Relaxed structures from a DFT study of Sb on Si's site at the 90° Shockley partial in Si (Fd-3m)

They can include metastable forms and reference structures, such as a clean host or a free molecule. Learned potentials proposed many of the starting structures, and made any amorphous part.

The defect in the dipole's cell (SbSi575, charge +1), relaxed in r2SCAN:
576
Lattice="18.8433 -18.9121 -0.0004 21.0148 18.9121 -0.0003 0 0 15.3992" pbc="T T T"
Si 16.456 -12.985 0.05
Si 23.081 -12.992 0.045
Si 18.672 -12.2 0.041
Si 25.255 -12.159 0.036
Si 11.929 -9.844 0.034
Si 14.169 -9.046 0
Si 9.704 -5.785 0.048
Si 30.719 5.805 0.044
Si 26.253 9.064 0.001
Si 28.493 9.862 0.033
Si 15.173 12.164 0.035
Si 21.753 12.213 0.041
Si 17.344 13 0.044
Si 21.006 -16.151 0.105
Si 16.558 -15.345 0.095
Si 7.474 -6.652 0.053
Si 9.694 -3.37 0.069
Si 31.801 -2.923 0.118
Si 5.066 -2.747 0.111
Si 35.36 2.763 0.107
Si 8.645 2.896 0.128
Si 30.734 3.387 0.059
Si 4.339 3.568 0.103
Si 32.951 6.669 0.051
Si 23.968 13.001 0.05
Si 17.247 15.352 0.102
Si 23.87 15.361 0.095
Si 19.422 16.163 0.104
Si 37.954 -0.391 0.193
Si 2.481 0.405 0.197
Si 4.738 -0.391 0.264
Si 35.699 0.409 0.255
Si 31.545 -0.619 0.465
Si 9.088 0.618 0.533
Si 11.358 0.627 1.422
Sb 29.085 -0.585 1.477
Si 15.74 -0.396 1.688
Si 22.407 -0.385 1.748
Si 18.001 0.396 1.75
Si 24.669 0.419 1.687
Si 26.356 -5.947 1.843
Si 26.384 -3.609 1.805
Si 13.146 -3.473 1.823
Si 19.896 -3.541 1.824
Si 28.629 -3.076 1.81
Si 15.446 -2.741 1.817
Si 22.132 -2.735 1.814
Si 18.281 2.745 1.812
Si 24.963 2.762 1.817
Si 11.774 2.909 1.782
Si 27.261 3.494 1.82
Si 13.989 3.594 1.8
Si 20.516 3.553 1.824
Si 14.052 5.931 1.84
Si 15.293 -9.836 1.93
Si 21.941 -9.848 1.917
Si 28.519 -9.8 1.863
Si 17.525 -9.054 1.917
Si 24.137 -9.047 1.906
Si 30.742 -6.795 1.861
Si 17.557 -6.691 1.874
Si 24.15 -6.705 1.865
Si 13.083 -5.853 1.879
Si 19.79 -5.9 1.865
Si 20.627 5.912 1.864
Si 27.336 5.874 1.878
Si 16.257 6.701 1.863
Si 22.859 6.705 1.874
Si 9.684 6.796 1.858
Si 16.282 9.045 1.905
Si 22.896 9.068 1.917
Si 11.904 9.801 1.863
Si 18.477 9.853 1.916
Si 25.127 9.853 1.93
Si 17.695 -16.141 2.027
Si 19.892 -15.349 2.021
Si 13.092 -13.011 1.983
Si 19.784 -12.994 1.972
Si 15.319 -12.206 1.969
Si 21.981 -12.201 1.964
Si 10.813 -9.022 1.96
Si 10.825 -6.618 1.961
Si 32.921 -5.992 1.968
Si 6.317 -5.884 1.984
Si 32.87 -3.661 2.046
Si 6.244 -3.512 2.023
Si 34.995 -2.759 2.038
Si 8.464 -2.648 2.03
Si 31.959 2.667 2.025
Si 5.436 2.768 2.039
Si 34.184 3.529 2.021
Si 7.565 3.659 2.041
Si 7.506 5.991 1.967
Si 29.596 6.633 1.959
Si 29.609 9.039 1.959
Si 18.443 12.207 1.963
Si 25.105 12.223 1.969
Si 20.639 13.004 1.972
Si 20.535 15.36 2.021
Si 22.732 16.154 2.028
Si 1.412 -0.398 2.115
Si 39.019 0.412 2.114
Si 34.654 -0.408 2.214
Si 5.804 0.422 2.212
Si 8.084 -0.311 2.393
Si 32.383 0.335 2.395
Si 12.371 -0.305 3.417
Si 25.676 -0.398 3.62
Si 14.665 0.405 3.588
Si 27.921 0.395 3.621
Si 16.548 -3.539 3.747
Si 23.188 -3.534 3.746
Si 18.81 -2.75 3.745
Si 25.41 -2.748 3.734
Si 12.023 -2.646 3.74
Si 19.077 -0.4 3.679
Si 21.332 0.412 3.681
Si 14.995 2.748 3.716
Si 21.602 2.763 3.745
Si 17.217 3.539 3.74
Si 10.771 3.756 3.733
Si 18.635 -9.842 3.848
Si 25.221 -9.829 3.837
Si 20.85 -9.05 3.837
Si 27.418 -9.058 3.791
Si 14.196 -6.666 3.808
Si 20.878 -6.692 3.796
Si 27.419 -6.738 3.775
Si 29.647 -6.089 3.785
Si 16.45 -5.902 3.794
Si 23.093 -5.891 3.786
Si 29.665 -3.789 3.78
Si 28.382 2.716 3.762
Si 23.862 3.556 3.75
Si 17.322 5.895 3.783
Si 23.966 5.918 3.794
Si 10.778 6.061 3.771
Si 12.997 6.735 3.77
Si 19.536 6.701 3.794
Si 26.22 6.684 3.809
Si 13.002 9.055 3.791
Si 19.57 9.059 3.836
Si 26.253 9.064 3.85
Si 15.199 9.83 3.835
Si 21.784 9.854 3.847
Si 16.557 -15.346 3.944
Si 16.455 -12.987 3.9
Si 23.08 -12.993 3.895
Si 18.671 -12.201 3.891
Si 25.253 -12.162 3.886
Si 11.928 -9.845 3.884
Si 14.168 -9.046 3.851
Si 7.474 -6.652 3.903
Si 9.704 -5.785 3.898
Si 9.694 -3.37 3.918
Si 30.732 3.385 3.921
Si 30.717 5.803 3.897
Si 32.949 6.668 3.903
Si 28.493 9.861 3.883
Si 15.173 12.163 3.888
Si 21.753 12.213 3.891
Si 17.344 13 3.894
Si 23.968 13.001 3.9
Si 23.87 15.361 3.945
Si 21.006 -16.151 3.955
Si 31.78 -2.893 3.976
Si 5.066 -2.747 3.961
Si 37.956 -0.392 4.049
Si 2.481 0.404 4.047
Si 35.361 2.761 3.96
Si 8.645 2.896 3.978
Si 4.339 3.567 3.953
Si 17.247 15.352 3.954
Si 19.422 16.162 3.955
Si 4.738 -0.391 4.113
Si 35.704 0.408 4.12
Si 31.338 -0.613 4.368
Si 9.088 0.619 4.383
Si 29.08 -0.628 5.319
Si 11.358 0.628 5.272
Si 15.74 -0.396 5.537
Si 22.385 -0.385 5.611
Si 18.002 0.395 5.599
Si 24.635 0.418 5.572
Si 11.774 2.909 5.632
Si 13.988 3.594 5.649
Si 28.518 -9.803 5.714
Si 30.744 -6.806 5.721
Si 17.555 -6.692 5.725
Si 24.159 -6.697 5.716
Si 13.083 -5.853 5.729
Si 19.788 -5.902 5.716
Si 26.366 -5.931 5.695
Si 26.424 -3.593 5.662
Si 13.146 -3.472 5.672
Si 19.892 -3.543 5.675
Si 28.639 -2.91 5.651
Si 15.447 -2.741 5.666
Si 22.126 -2.736 5.669
Si 18.282 2.744 5.661
Si 24.958 2.762 5.673
Si 27.254 3.512 5.696
Si 20.516 3.553 5.674
Si 14.052 5.932 5.69
Si 20.627 5.912 5.714
Si 27.331 5.887 5.737
Si 16.257 6.701 5.713
Si 22.859 6.705 5.725
Si 9.684 6.794 5.708
Si 11.905 9.793 5.718
Si 13.09 -13.014 5.833
Si 19.785 -12.993 5.822
Si 15.318 -12.207 5.819
Si 21.983 -12.199 5.814
Si 15.292 -9.837 5.78
Si 21.944 -9.845 5.767
Si 17.524 -9.055 5.768
Si 10.813 -9.021 5.81
Si 24.14 -9.041 5.756
Si 10.826 -6.617 5.811
Si 32.918 -5.987 5.816
Si 6.317 -5.884 5.833
Si 7.505 5.989 5.817
Si 29.594 6.635 5.812
Si 16.282 9.044 5.755
Si 29.609 9.04 5.809
Si 22.896 9.068 5.767
Si 18.476 9.853 5.766
Si 25.127 9.852 5.78
Si 18.443 12.207 5.813
Si 25.105 12.222 5.818
Si 20.639 13.004 5.822
Si 17.695 -16.141 5.878
Si 19.892 -15.348 5.871
Si 32.861 -3.654 5.89
Si 6.244 -3.512 5.872
Si 34.989 -2.761 5.887
Si 8.465 -2.648 5.88
Si 31.96 2.66 5.88
Si 5.436 2.768 5.888
Si 34.182 3.526 5.87
Si 7.565 3.659 5.891
Si 20.536 15.359 5.872
Si 22.732 16.154 5.878
Si 1.414 -0.398 5.967
Si 39.023 0.413 5.966
Si 34.623 -0.414 6.057
Si 5.805 0.422 6.062
Si 8.085 -0.311 6.242
Si 32.34 0.32 6.231
Si 12.371 -0.304 7.266
Si 28.04 0.319 7.289
Si 25.744 -0.397 7.446
Si 14.665 0.405 7.437
Si 19.069 -0.399 7.535
Si 21.319 0.413 7.541
Si 27.42 -9.054 7.641
Si 20.88 -6.691 7.645
Si 27.423 -6.734 7.623
Si 29.643 -6.06 7.625
Si 16.45 -5.902 7.644
Si 23.095 -5.888 7.635
Si 29.652 -3.756 7.596
Si 16.547 -3.539 7.598
Si 23.195 -3.532 7.595
Si 18.807 -2.751 7.597
Si 25.416 -2.739 7.574
Si 12.023 -2.646 7.589
Si 14.995 2.747 7.566
Si 28.397 2.663 7.593
Si 21.599 2.764 7.597
Si 17.216 3.538 7.59
Si 23.859 3.557 7.604
Si 10.771 3.756 7.583
Si 17.322 5.894 7.632
Si 23.965 5.919 7.646
Si 10.778 6.06 7.622
Si 12.998 6.733 7.622
Si 19.535 6.701 7.643
Si 13.004 9.051 7.644
Si 16.455 -12.987 7.749
Si 23.081 -12.992 7.745
Si 18.671 -12.201 7.741
Si 25.254 -12.16 7.736
Si 11.928 -9.845 7.734
Si 18.636 -9.841 7.697
Si 25.223 -9.827 7.686
Si 14.168 -9.046 7.7
Si 20.851 -9.049 7.687
Si 14.195 -6.666 7.658
Si 9.704 -5.785 7.748
Si 30.718 5.802 7.747
Si 26.217 6.691 7.665
Si 19.57 9.059 7.685
Si 26.251 9.069 7.703
Si 15.198 9.831 7.684
Si 21.784 9.854 7.697
Si 28.492 9.863 7.733
Si 15.172 12.165 7.735
Si 21.754 12.213 7.74
Si 17.343 13 7.744
Si 23.968 13.002 7.749
Si 21.007 -16.151 7.804
Si 16.556 -15.346 7.794
Si 7.474 -6.651 7.753
Si 9.694 -3.369 7.768
Si 31.777 -2.889 7.825
Si 5.067 -2.747 7.81
Si 35.36 2.759 7.808
Si 8.645 2.896 7.828
Si 30.727 3.386 7.766
Si 4.34 3.568 7.803
Si 32.949 6.668 7.752
Si 17.245 15.352 7.801
Si 23.871 15.361 7.794
Si 19.42 16.162 7.803
Si 37.947 -0.393 7.893
Si 2.485 0.405 7.896
Si 4.74 -0.391 7.963
Si 35.689 0.404 7.956
Si 31.333 -0.61 8.221
Si 9.088 0.618 8.233
Si 29.066 -0.62 9.128
Si 11.358 0.627 9.122
Si 15.736 -0.396 9.388
Si 24.667 0.41 9.392
Si 26.367 -5.926 9.542
Si 26.43 -3.588 9.503
Si 13.145 -3.473 9.523
Si 19.895 -3.541 9.524
Si 28.644 -2.901 9.489
Si 15.445 -2.741 9.517
Si 22.13 -2.734 9.515
Si 22.406 -0.385 9.451
Si 17.995 0.397 9.451
Si 18.279 2.745 9.512
Si 24.968 2.755 9.517
Si 11.774 2.908 9.482
Si 27.268 3.491 9.522
Si 13.989 3.592 9.5
Si 20.514 3.554 9.525
Si 14.053 5.929 9.541
Si 15.293 -9.836 9.629
Si 21.945 -9.844 9.617
Si 28.519 -9.801 9.563
Si 17.525 -9.053 9.617
Si 24.141 -9.039 9.606
Si 30.739 -6.792 9.56
Si 17.557 -6.691 9.574
Si 24.161 -6.695 9.564
Si 13.083 -5.853 9.579
Si 19.789 -5.9 9.565
Si 20.626 5.913 9.565
Si 27.336 5.872 9.579
Si 16.258 6.7 9.562
Si 22.857 6.707 9.575
Si 9.684 6.795 9.558
Si 16.282 9.044 9.603
Si 22.895 9.069 9.617
Si 11.903 9.803 9.564
Si 18.477 9.853 9.615
Si 25.125 9.857 9.63
Si 17.696 -16.14 9.725
Si 19.893 -15.347 9.72
Si 13.092 -13.012 9.682
Si 19.785 -12.992 9.672
Si 15.319 -12.206 9.668
Si 21.983 -12.198 9.663
Si 10.813 -9.021 9.659
Si 10.825 -6.617 9.661
Si 32.918 -5.987 9.664
Si 6.317 -5.883 9.683
Si 32.862 -3.655 9.734
Si 6.244 -3.512 9.722
Si 34.99 -2.76 9.735
Si 8.465 -2.647 9.73
Si 31.961 2.664 9.723
Si 5.436 2.768 9.738
Si 34.182 3.528 9.718
Si 7.565 3.659 9.74
Si 7.506 5.991 9.667
Si 29.594 6.636 9.658
Si 29.608 9.04 9.659
Si 18.444 12.207 9.661
Si 25.104 12.226 9.669
Si 20.64 13.004 9.671
Si 20.536 15.359 9.719
Si 22.732 16.154 9.727
Si 1.414 -0.399 9.813
Si 39.023 0.413 9.808
Si 34.625 -0.413 9.903
Si 5.806 0.422 9.912
Si 8.085 -0.311 10.093
Si 32.346 0.326 10.071
Si 12.37 -0.305 11.118
Si 28.039 0.323 11.104
Si 25.746 -0.395 11.288
Si 14.663 0.404 11.289
Si 29.652 -3.752 11.437
Si 16.548 -3.539 11.447
Si 23.198 -3.53 11.442
Si 18.809 -2.75 11.445
Si 25.419 -2.738 11.416
Si 12.022 -2.646 11.44
Si 19.074 -0.399 11.38
Si 21.327 0.412 11.379
Si 14.994 2.747 11.417
Si 28.398 2.664 11.436
Si 21.602 2.763 11.444
Si 17.215 3.539 11.441
Si 23.862 3.555 11.445
Si 10.771 3.756 11.433
Si 18.637 -9.84 11.547
Si 25.224 -9.826 11.535
Si 27.421 -9.053 11.49
Si 14.168 -9.045 11.55
Si 20.852 -9.048 11.536
Si 14.196 -6.665 11.508
Si 20.882 -6.69 11.494
Si 27.424 -6.733 11.469
Si 29.643 -6.058 11.472
Si 16.45 -5.901 11.494
Si 23.096 -5.887 11.484
Si 17.322 5.895 11.483
Si 23.966 5.918 11.493
Si 10.778 6.06 11.471
Si 12.998 6.734 11.469
Si 19.535 6.701 11.494
Si 26.218 6.69 11.503
Si 13.003 9.053 11.488
Si 19.57 9.059 11.536
Si 26.252 9.068 11.548
Si 15.2 9.828 11.532
Si 21.783 9.854 11.547
Si 16.559 -15.344 11.643
Si 16.457 -12.985 11.599
Si 23.081 -12.992 11.594
Si 18.672 -12.2 11.59
Si 25.254 -12.16 11.585
Si 11.929 -9.844 11.583
Si 7.474 -6.651 11.603
Si 9.704 -5.785 11.598
Si 9.694 -3.369 11.619
Si 30.728 3.391 11.608
Si 30.718 5.806 11.594
Si 32.95 6.67 11.6
Si 28.492 9.863 11.583
Si 15.175 12.161 11.579
Si 21.753 12.214 11.591
Si 17.345 12.999 11.592
Si 23.968 13.002 11.6
Si 17.248 15.351 11.647
Si 23.87 15.361 11.645
Si 21.006 -16.151 11.654
Si 31.78 -2.893 11.67
Si 5.066 -2.747 11.66
Si 37.959 -0.392 11.739
Si 2.482 0.404 11.745
Si 35.363 2.763 11.654
Si 8.645 2.896 11.678
Si 4.339 3.568 11.653
Si 19.423 16.162 11.652
Si 4.738 -0.391 11.813
Si 35.708 0.409 11.792
Si 31.345 -0.611 12.054
Si 9.088 0.618 12.083
Si 29.074 -0.624 12.935
Si 11.357 0.628 12.972
Si 15.74 -0.396 13.238
Si 24.657 0.414 13.228
Si 26.429 -3.59 13.346
Si 28.642 -2.898 13.332
Si 22.399 -0.384 13.297
Si 18.002 0.396 13.299
Si 11.774 2.909 13.332
Si 13.988 3.594 13.35
Si 28.519 -9.801 13.412
Si 30.744 -6.801 13.401
Si 17.557 -6.69 13.424
Si 24.162 -6.695 13.413
Si 13.084 -5.852 13.428
Si 19.789 -5.9 13.414
Si 26.369 -5.928 13.389
Si 13.146 -3.472 13.372
Si 19.895 -3.541 13.373
Si 15.446 -2.741 13.366
Si 22.13 -2.734 13.361
Si 18.282 2.745 13.361
Si 24.964 2.759 13.364
Si 27.261 3.51 13.355
Si 20.517 3.553 13.373
Si 14.052 5.932 13.39
Si 20.627 5.912 13.414
Si 27.332 5.885 13.422
Si 16.257 6.702 13.412
Si 22.859 6.705 13.423
Si 9.684 6.795 13.408
Si 11.905 9.797 13.411
Si 13.095 -13.006 13.531
Si 19.785 -12.992 13.522
Si 15.322 -12.203 13.518
Si 21.983 -12.198 13.513
Si 15.294 -9.834 13.479
Si 21.945 -9.844 13.466
Si 17.526 -9.052 13.467
Si 10.814 -9.021 13.509
Si 24.141 -9.039 13.455
Si 10.826 -6.617 13.511
Si 32.922 -5.997 13.51
Si 6.317 -5.884 13.533
Si 7.505 5.99 13.516
Si 29.595 6.636 13.507
Si 16.281 9.045 13.454
Si 29.609 9.04 13.509
Si 22.896 9.068 13.467
Si 18.476 9.854 13.466
Si 25.127 9.852 13.479
Si 18.443 12.208 13.512
Si 25.105 12.223 13.519
Si 20.639 13.005 13.522
Si 17.695 -16.14 13.576
Si 19.892 -15.347 13.571
Si 32.871 -3.667 13.571
Si 6.244 -3.512 13.572
Si 34.996 -2.764 13.582
Si 8.464 -2.648 13.58
Si 31.968 2.682 13.564
Si 5.436 2.768 13.588
Si 34.191 3.536 13.567
Si 7.565 3.659 13.59
Si 20.535 15.36 13.57
Si 22.731 16.154 13.578
Si 1.413 -0.398 13.664
Si 34.66 -0.414 13.74
Si 39.021 0.413 13.661
Si 5.804 0.422 13.762
Si 8.084 -0.311 13.943
Si 32.397 0.351 13.865
Si 27.982 0.396 14.832
Si 12.371 -0.305 14.967
Si 25.726 -0.394 15.127
Si 14.665 0.405 15.137
Si 19.076 -0.399 15.231
Si 21.331 0.412 15.23
Si 27.422 -9.052 15.339
Si 20.881 -6.69 15.343
Si 27.425 -6.73 15.319
Si 29.653 -6.07 15.316
Si 16.451 -5.901 15.344
Si 23.096 -5.888 15.332
Si 29.664 -3.764 15.267
Si 16.548 -3.539 15.297
Si 23.194 -3.53 15.29
Si 18.81 -2.75 15.294
Si 25.419 -2.741 15.259
Si 12.023 -2.646 15.289
Si 14.995 2.748 15.266
Si 28.392 2.703 15.271
Si 21.602 2.763 15.294
Si 17.217 3.539 15.29
Si 23.862 3.556 15.295
Si 10.771 3.756 15.283
Si 17.322 5.895 15.332
Si 23.966 5.918 15.343
Si 10.778 6.061 15.321
Si 12.997 6.735 15.319
Si 19.536 6.701 15.343
Si 13.003 9.055 15.34
Si 18.636 -9.84 15.397
Si 25.224 -9.826 15.384
Si 20.851 -9.049 15.386
Si 14.196 -6.665 15.358
Si 26.22 6.684 15.357
Si 19.57 9.059 15.386
Si 15.199 9.83 15.384
Si 21.784 9.854 15.397
